Relaxed structures from a DFT study of an N vacancy near the interface of pseudomorphic Al0.25Ga0.75N on GaN(0001)

They can include metastable forms and reference structures, such as a clean host or a free molecule. Learned potentials proposed many of the starting structures, and made any amorphous part.

A periodic cell (Al40Ga280N319, charge +1), relaxed in HSE06:
639
Lattice="12.7344 11.0283 0 -12.7344 11.0283 0 0 0 25.7721" pbc="T T T"
N 0 1.841 0.71
N -4.778 4.596 0.71
N -1.59 4.596 0.71
N 1.59 4.594 0.71
N 4.778 4.593 0.709
N -6.368 7.355 0.665
N -3.184 7.357 0.709
N -0.001 7.353 0.666
N 3.183 7.354 0.711
N 6.367 7.352 0.667
N -11.141 10.109 0.711
N -7.961 10.109 0.709
N -4.774 10.11 0.71
N -1.595 10.109 0.71
N 1.593 10.109 0.711
N 4.773 10.108 0.711
N 7.96 10.108 0.711
N 11.14 10.108 0.711
N -9.55 12.866 0.665
N -6.367 12.868 0.71
N -3.185 12.866 0.667
N -0.001 12.869 0.712
N 3.182 12.867 0.667
N 6.366 12.869 0.711
N 9.55 12.867 0.666
N -4.778 15.621 0.71
N -1.591 15.622 0.712
N 1.589 15.623 0.711
N 4.776 15.624 0.711
N -3.184 18.382 0.711
N -0.001 18.38 0.667
N 3.183 18.383 0.711
Ga -3.184 3.671 1.336
Ga -0.001 3.677 1.349
Ga 3.183 3.671 1.336
Ga -4.781 6.437 1.336
Ga -1.588 6.437 1.336
Ga 1.587 6.436 1.336
Ga 4.78 6.436 1.336
Ga -9.552 9.191 1.349
Ga -6.368 9.185 1.338
Ga 0 9.185 1.337
Ga 3.183 9.19 1.349
Ga 6.367 9.185 1.336
Ga 9.55 9.191 1.349
Ga -11.138 11.951 1.336
Ga -7.965 11.95 1.338
Ga -4.771 11.951 1.34
Ga -1.597 11.95 1.339
Ga 1.597 11.95 1.337
Ga 4.77 11.95 1.336
Ga 7.963 11.951 1.336
Ga 11.137 11.951 1.336
Ga -3.184 14.7 1.339
Ga 3.183 14.699 1.337
Ga 6.367 14.705 1.349
Ga -4.781 17.465 1.337
Ga -1.588 17.465 1.338
Ga 1.586 17.465 1.337
Ga 4.78 17.465 1.336
Ga -0.001 20.214 1.336
Ga -3.184 9.191 1.351
Ga -6.368 14.705 1.351
Ga 0 14.705 1.351
N -3.185 3.675 3.292
N -0.001 3.677 3.3
N 3.183 3.674 3.292
N -4.778 6.436 3.292
N -1.591 6.435 3.292
N 1.589 6.435 3.293
N 4.776 6.434 3.292
N -9.551 9.191 3.3
N -6.368 9.189 3.293
N -3.185 9.191 3.302
N -0.002 9.189 3.293
N 3.182 9.19 3.301
N 6.366 9.188 3.292
N 9.55 9.19 3.301
N -11.141 11.949 3.292
N -7.961 11.949 3.293
N -4.774 11.949 3.295
N -1.595 11.949 3.294
N 1.592 11.949 3.293
N 4.772 11.949 3.292
N 7.96 11.949 3.292
N 11.14 11.949 3.292
N -6.368 14.704 3.302
N -3.185 14.702 3.294
N -0.001 14.704 3.302
N 3.183 14.703 3.293
N 6.366 14.705 3.3
N -4.778 17.462 3.293
N -1.591 17.462 3.293
N 1.589 17.463 3.293
N 4.777 17.463 3.292
N -0.001 20.217 3.293
Ga -0.001 1.837 3.93
Ga -4.775 4.596 3.93
Ga -1.594 4.596 3.93
Ga 1.592 4.596 3.93
Ga 4.773 4.596 3.932
Ga -6.368 7.353 3.934
Ga -3.185 7.351 3.932
Ga -0.001 7.352 3.934
Ga 3.183 7.351 3.931
Ga 6.366 7.352 3.934
Ga -11.144 10.11 3.93
Ga -7.959 10.11 3.932
Ga -4.777 10.11 3.933
Ga -1.592 10.11 3.933
Ga 1.59 10.11 3.931
Ga 4.775 10.11 3.93
Ga 7.957 10.11 3.93
Ga 11.143 10.11 3.93
Ga -9.552 12.867 3.934
Ga -6.368 12.866 3.933
Ga -3.184 12.867 3.937
Ga -0.001 12.865 3.932
Ga 3.183 12.867 3.934
Ga 6.366 12.866 3.93
Ga 9.55 12.867 3.933
Ga -4.776 15.624 3.933
Ga -1.593 15.624 3.932
Ga 1.592 15.624 3.931
Ga 4.774 15.624 3.93
Ga -3.185 18.38 3.931
Ga -0.001 18.381 3.934
Ga 3.183 18.38 3.931
N -0.001 1.838 5.887
N -4.776 4.596 5.887
N -1.593 4.596 5.887
N 1.591 4.595 5.887
N 4.774 4.595 5.888
N -6.368 7.353 5.89
N -3.185 7.353 5.888
N -0.001 7.353 5.889
N 3.183 7.352 5.887
N 6.366 7.352 5.889
N -11.144 10.11 5.887
N -7.96 10.11 5.888
N -4.777 10.11 5.89
N -1.593 10.11 5.889
N 1.59 10.11 5.888
N 4.774 10.109 5.887
N 7.957 10.109 5.887
N 11.142 10.11 5.887
N -9.551 12.866 5.889
N -6.368 12.866 5.89
N -3.185 12.866 5.892
N -0.002 12.866 5.889
N 3.182 12.866 5.889
N 6.366 12.866 5.886
N 9.55 12.867 5.888
N -4.776 15.623 5.889
N -1.594 15.623 5.889
N 1.59 15.623 5.888
N 4.774 15.624 5.887
N -3.185 18.379 5.888
N -0.002 18.38 5.889
N 3.182 18.38 5.887
Ga -3.185 3.677 6.523
Ga -0.001 3.676 6.523
Ga 3.182 3.677 6.524
Ga -4.776 6.433 6.524
Ga -1.593 6.433 6.524
Ga 1.591 6.433 6.523
Ga 4.774 6.433 6.524
Ga -9.552 9.19 6.523
Ga -6.369 9.191 6.525
Ga -3.185 9.19 6.525
Ga -0.001 9.191 6.525
Ga 3.183 9.19 6.523
Ga 6.366 9.191 6.523
Ga 9.549 9.19 6.523
Ga -11.144 11.947 6.523
Ga -7.96 11.947 6.525
Ga -4.777 11.947 6.526
Ga -1.593 11.947 6.526
Ga 1.59 11.947 6.524
Ga 4.775 11.947 6.523
Ga 7.957 11.947 6.522
Ga 11.142 11.947 6.522
Ga -6.368 14.704 6.525
Ga -3.185 14.705 6.526
Ga -0.001 14.704 6.525
Ga 3.182 14.705 6.523
Ga 6.366 14.705 6.522
Ga -4.776 17.461 6.524
Ga -1.594 17.461 6.524
Ga 1.591 17.461 6.523
Ga 4.774 17.461 6.523
Ga -0.002 20.219 6.523
N -3.185 3.677 8.479
N -0.002 3.676 8.482
N 3.182 3.676 8.481
N -4.777 6.434 8.481
N -1.594 6.434 8.48
N 1.59 6.433 8.48
N 4.774 6.433 8.481
N -9.552 9.19 8.483
N -6.369 9.191 8.482
N -3.185 9.191 8.485
N -0.002 9.191 8.482
N 3.182 9.19 8.482
N 6.366 9.19 8.479
N 9.549 9.19 8.482
N -11.144 11.947 8.48
N -7.96 11.947 8.482
N -4.777 11.947 8.484
N -1.594 11.947 8.483
N 1.589 11.947 8.481
N 4.774 11.947 8.479
N 7.957 11.947 8.479
N 11.141 11.947 8.479
N -6.368 14.704 8.485
N -3.185 14.704 8.483
N -0.002 14.704 8.484
N 3.182 14.705 8.48
N 6.366 14.705 8.481
N -4.777 17.46 8.482
N -1.594 17.46 8.481
N 1.59 17.461 8.48
N 4.774 17.462 8.48
N -0.002 20.219 8.479
Ga -0.002 1.837 9.115
Ga -4.776 4.595 9.115
Ga -1.595 4.596 9.115
Ga 1.591 4.596 9.115
Ga 4.772 4.596 9.116
Ga -6.369 7.352 9.113
Ga -3.185 7.351 9.116
Ga -0.002 7.352 9.113
Ga 3.182 7.351 9.115
Ga 6.365 7.352 9.113
Ga -11.146 10.11 9.115
Ga -7.96 10.11 9.116
Ga -4.778 10.11 9.118
Ga -1.592 10.11 9.118
Ga 1.59 10.11 9.116
Ga 4.775 10.11 9.115
Ga 7.956 10.11 9.115
Ga 11.142 10.11 9.115
Ga -9.553 12.866 9.113
Ga -6.369 12.865 9.118
Ga -3.185 12.866 9.116
Ga -0.001 12.865 9.117
Ga 3.182 12.866 9.113
Ga 6.366 12.865 9.115
Ga 9.549 12.866 9.112
Ga -4.776 15.624 9.118
Ga -1.595 15.624 9.117
Ga 1.592 15.624 9.115
Ga 4.773 15.624 9.115
Ga -3.185 18.379 9.116
Ga -0.002 18.38 9.113
Ga 3.182 18.379 9.115
N -0.002 1.835 11.073
N -4.775 4.597 11.073
N -1.596 4.597 11.074
N 1.593 4.596 11.074
N 4.772 4.596 11.076
N 3.182 7.349 11.074
N -6.369 7.352 11.07
N -3.185 7.35 11.076
N -0.002 7.352 11.069
N 6.365 7.352 11.069
N -11.147 10.11 11.073
N -7.959 10.11 11.077
N -4.78 10.111 11.079
N -1.592 10.111 11.08
N 1.588 10.11 11.075
N 4.776 10.11 11.073
N 7.955 10.111 11.073
N 11.143 10.111 11.073
N -9.553 12.866 11.07
N -6.369 12.863 11.079
N -3.186 12.866 11.075
N -0.003 12.863 11.078
N 3.182 12.866 11.069
N 6.365 12.864 11.073
N 9.549 12.866 11.068
N -4.774 15.623 11.079
N -1.597 15.623 11.078
N 1.592 15.624 11.074
N 4.771 15.624 11.073
N -3.185 18.377 11.074
N -0.002 18.38 11.069
N 3.181 18.377 11.074
Ga -3.185 3.673 11.709
Ga -0.002 3.676 11.698
Ga 3.181 3.674 11.71
Ga -4.779 6.433 11.71
Ga -1.591 6.434 11.71
Ga 1.588 6.434 11.709
Ga 4.776 6.435 11.71
Ga -9.555 9.189 11.697
Ga -6.37 9.186 11.709
Ga -3.185 9.189 11.7
Ga 0 9.187 11.71
Ga 3.183 9.19 11.698
Ga 6.366 9.188 11.709
Ga 9.549 9.191 11.697
Ga -11.144 11.948 11.709
Ga -7.965 11.948 11.709
Ga -4.775 11.948 11.71
Ga -1.596 11.949 11.714
Ga 1.593 11.948 11.71
Ga 4.772 11.948 11.709
Ga 7.959 11.949 11.709
Ga 11.138 11.949 11.709
Ga -6.37 14.705 11.7
Ga -3.185 14.701 11.714
Ga -0.001 14.704 11.699
Ga 3.182 14.702 11.709
Ga 6.366 14.704 11.698
Ga -4.779 17.464 11.71
Ga -1.592 17.463 11.71
Ga 1.587 17.462 11.709
Ga 4.775 17.461 11.709
Ga -0.003 20.216 11.709
N -0.002 3.676 13.648
N -9.555 9.189 13.648
N 3.182 9.19 13.648
N 9.549 9.19 13.648
N 6.365 14.704 13.648
N -3.185 3.641 13.672
N 3.182 3.641 13.673
N 4.804 6.449 13.673
N -4.807 6.45 13.673
N -1.564 6.451 13.673
N 1.56 6.451 13.672
N -6.369 9.155 13.677
N -3.187 9.191 13.655
N -0.002 9.156 13.674
N 6.366 9.155 13.672
N -11.115 11.964 13.672
N -7.991 11.964 13.677
N -4.749 11.964 13.682
N -1.627 11.966 13.684
N 1.62 11.964 13.673
N 4.744 11.964 13.671
N 7.987 11.965 13.671
N 11.11 11.965 13.671
N -6.369 14.702 13.655
N -3.186 14.665 13.684
N -0.002 14.704 13.65
N 3.182 14.669 13.672
N -4.807 17.478 13.673
N -1.564 17.478 13.673
N 1.559 17.478 13.672
N 4.803 17.478 13.672
N -0.003 20.183 13.671
Ga -0.004 1.84 14.285
Ga -4.779 4.592 14.286
Ga -1.593 4.593 14.286
Ga 1.587 4.595 14.285
Ga 4.773 4.595 14.286
Al -6.37 7.348 14.271
Ga -3.186 7.351 14.286
Al -0.001 7.351 14.272
Ga 3.182 7.354 14.286
Al 6.365 7.354 14.272
Ga -11.146 10.108 14.284
Ga -7.968 10.105 14.282
Ga -4.778 10.106 14.279
Ga -1.592 10.106 14.285
Ga 1.594 10.107 14.285
Ga 4.773 10.109 14.286
Ga 7.958 10.109 14.286
Ga 11.138 10.109 14.286
Al -9.557 12.867 14.271
Ga -6.372 12.867 14.279
Al -3.189 12.864 14.277
Ga 0.002 12.869 14.285
Al 3.184 12.866 14.272
Ga 6.366 12.868 14.286
Al 9.549 12.866 14.272
Ga -4.779 15.626 14.285
Ga -1.589 15.624 14.285
Ga 1.59 15.623 14.285
Ga 4.775 15.621 14.285
Ga -3.185 18.384 14.285
Al -0.002 18.381 14.271
Ga 3.18 18.38 14.284
N -0.003 1.874 16.244
N -4.807 4.579 16.244
N -1.564 4.58 16.244
N 1.56 4.577 16.244
N 4.807 4.574 16.247
N -6.37 7.351 16.169
N -3.187 7.391 16.247
N -0.001 7.352 16.169
N 3.183 7.386 16.245
N 6.366 7.352 16.169
N -11.116 10.092 16.243
N -7.996 10.089 16.243
N -1.623 10.091 16.247
N 1.621 10.091 16.245
N 4.744 10.092 16.244
N 7.987 10.092 16.244
N 11.11 10.092 16.244
N -9.554 12.866 16.169
N -3.199 12.858 16.201
N -0.003 12.901 16.247
N 3.183 12.866 16.169
N 6.366 12.902 16.244
N 9.549 12.867 16.169
N -4.807 15.606 16.247
N -1.564 15.604 16.247
N 1.56 15.605 16.244
N 4.804 15.605 16.244
N -3.185 18.416 16.244
N -0.002 18.38 16.168
N 3.181 18.414 16.243
N -4.752 10.094 16.26
N -6.369 12.895 16.26
Ga -3.185 3.667 16.846
Al -0.003 3.677 16.842
Ga 3.179 3.669 16.844
Ga -4.785 6.435 16.844
Ga -1.586 6.437 16.845
Ga 1.584 6.437 16.846
Ga 4.782 6.438 16.845
Al -9.56 9.187 16.84
Ga -6.383 9.173 16.838
Al -3.181 9.189 16.838
Ga 0.004 9.179 16.845
Al 3.185 9.189 16.842
Ga 6.366 9.184 16.846
Al 9.549 9.192 16.842
Ga -7.982 11.943 16.838
Ga -4.786 11.942 16.831
Ga -1.59 11.945 16.838
Ga 1.603 11.95 16.843
Ga -11.143 11.951 16.844
Ga 4.769 11.951 16.846
Ga 7.965 11.952 16.846
Ga 11.132 11.952 16.846
Al -6.367 14.708 16.838
Ga -3.186 14.708 16.838
Al 0.001 14.705 16.841
Ga 3.183 14.695 16.846
Al 6.366 14.704 16.842
Ga -4.784 17.471 16.845
Ga -1.586 17.47 16.843
Ga 1.582 17.465 16.845
Ga 4.778 17.462 16.844
Ga -0.004 20.211 16.845
N -0.001 3.679 18.735
N -9.556 9.189 18.733
N -3.193 9.214 18.734
N 3.184 9.187 18.735
N 9.549 9.191 18.735
N -6.352 14.685 18.734
N -0.001 14.704 18.736
N 6.367 14.706 18.735
N -3.185 3.641 18.804
N 3.185 3.636 18.802
N 4.812 6.444 18.803
N -4.81 6.457 18.802
N -1.564 6.46 18.803
N 1.559 6.452 18.804
N -6.374 9.159 18.798
N -0.003 9.155 18.804
N 6.367 9.151 18.804
N -11.111 11.966 18.802
N -7.991 11.959 18.798
N -1.621 11.963 18.8
N 1.628 11.963 18.802
N 4.744 11.965 18.804
N 7.991 11.967 18.804
N 11.109 11.967 18.804
N -3.185 14.672 18.8
N 3.183 14.667 18.804
N -4.808 17.477 18.804
N -1.561 17.484 18.802
N 1.557 17.48 18.803
N 4.806 17.483 18.803
N -0.003 20.182 18.803
Ga -0.004 1.848 19.408
Ga -4.783 4.59 19.409
Ga -1.588 4.593 19.408
Ga 1.582 4.592 19.408
Ga 4.777 4.589 19.41
Al -6.37 7.345 19.408
Ga -3.188 7.357 19.41
Al 0 7.352 19.408
Ga 3.184 7.357 19.409
Al 6.367 7.353 19.408
Ga -11.142 10.106 19.409
Ga -7.981 10.098 19.41
Ga -4.787 10.086 19.401
Ga -1.592 10.1 19.415
Ga 1.603 10.102 19.41
Ga 4.77 10.105 19.409
Ga 7.964 10.107 19.409
Ga 11.133 10.107 19.409
Al -9.56 12.869 19.408
Ga -6.393 12.869 19.401
Al -3.064 12.936 19.444
Ga 0.026 12.879 19.412
Al 3.189 12.867 19.408
Ga 6.368 12.875 19.409
Al 9.55 12.867 19.407
Ga -4.784 15.629 19.415
Ga -1.568 15.639 19.412
Ga 1.59 15.622 19.41
Ga 4.783 15.619 19.409
Ga -3.185 18.393 19.41
Al 0.001 18.385 19.408
Ga 3.18 18.386 19.409
N -6.367 7.357 21.294
N 0 7.353 21.296
N 6.367 7.351 21.297
N -4.744 10.105 21.343
N -9.548 12.866 21.294
N -6.355 12.896 21.343
N -3.187 12.865 21.288
N 3.183 12.867 21.297
N 9.55 12.868 21.297
N -0.001 18.381 21.296
N 0 1.877 21.365
N -4.808 4.58 21.365
N -1.56 4.58 21.365
N 1.561 4.576 21.365
N 4.811 4.572 21.363
N -3.186 7.396 21.362
N 3.185 7.388 21.366
N -11.111 10.091 21.365
N -7.994 10.09 21.362
N -1.623 10.092 21.365
N 1.624 10.091 21.366
N 4.743 10.091 21.366
N 7.99 10.091 21.366
N 11.109 10.091 21.366
N -0.001 12.904 21.365
N 6.367 12.905 21.366
N -4.806 15.605 21.365
N -1.561 15.604 21.365
N 1.558 15.605 21.366
N 4.807 15.607 21.366
N -3.184 18.418 21.366
N 3.182 18.418 21.365
Ga -3.184 3.668 21.971
Al -0.001 3.677 21.972
Ga 3.182 3.668 21.972
Ga -4.784 6.438 21.972
Ga -1.584 6.438 21.971
Ga 1.585 6.437 21.972
Ga 4.784 6.438 21.972
Al -9.556 9.189 21.973
Ga -6.375 9.18 21.97
Al -3.179 9.191 21.969
Ga 0.005 9.178 21.974
Al 3.185 9.189 21.973
Ga 6.367 9.183 21.972
Al 9.55 9.193 21.973
Ga -7.973 11.947 21.97
Ga -1.587 11.944 21.981
Ga -11.138 11.952 21.971
Ga -4.769 11.952 21.979
Ga 1.605 11.95 21.974
Ga 4.769 11.952 21.972
Ga 7.966 11.953 21.971
Ga 11.134 11.953 21.971
Al -6.365 14.708 21.969
Ga -3.184 14.711 21.981
Al 0.002 14.706 21.975
Ga 3.184 14.696 21.972
Al 6.367 14.705 21.972
Ga -4.784 17.472 21.974
Ga -1.584 17.471 21.974
Ga 1.583 17.466 21.973
Ga 4.781 17.466 21.972
Ga -0.002 20.211 21.972
N -3.184 3.638 23.926
N 3.184 3.637 23.925
N 0 3.678 23.864
N -4.81 6.455 23.925
N -1.559 6.456 23.925
N 1.557 6.454 23.926
N 4.81 6.451 23.926
N -9.55 9.192 23.864
N -6.365 9.155 23.92
N -3.187 9.195 23.858
N -0.002 9.152 23.927
N 3.183 9.19 23.864
N 6.367 9.15 23.927
N 9.55 9.19 23.865
N -11.107 11.968 23.925
N -7.99 11.969 23.92
N -4.74 11.969 23.922
N -1.628 11.969 23.926
N 1.625 11.968 23.927
N 4.74 11.967 23.927
N 7.993 11.968 23.927
N 11.108 11.968 23.927
N -6.366 14.7 23.858
N -3.184 14.663 23.926
N -0.001 14.704 23.865
N 3.183 14.666 23.927
N 6.367 14.706 23.864
N -4.81 17.48 23.927
N -1.558 17.481 23.927
N 1.557 17.482 23.927
N 4.81 17.484 23.926
N 0 20.179 23.927
Ga -0.001 1.844 24.531
Ga -4.78 4.593 24.531
Ga -1.588 4.594 24.531
Ga 1.586 4.593 24.531
Ga 4.779 4.592 24.53
Al -6.367 7.353 24.54
Ga -3.185 7.358 24.53
Al -0.001 7.352 24.541
Ga 3.183 7.357 24.531
Al 6.366 7.353 24.541
Ga -11.139 10.108 24.532
Ga -7.964 10.107 24.531
Ga -4.771 10.107 24.535
Ga -1.597 10.105 24.533
Ga 1.597 10.107 24.533
Ga 4.771 10.107 24.531
Ga 7.963 10.107 24.531
Ga 11.137 10.108 24.531
Al -9.551 12.867 24.539
Ga -6.368 12.872 24.535
Al -3.183 12.867 24.545
Ga 0.002 12.873 24.535
Al 3.184 12.867 24.541
Ga 6.367 12.872 24.531
Al 9.55 12.867 24.54
Ga -4.782 15.622 24.533
Ga -1.585 15.623 24.535
Ga 1.588 15.622 24.533
Ga 4.78 15.622 24.531
Ga -3.184 18.387 24.533
Al 0 18.382 24.541
Ga 3.183 18.386 24.532
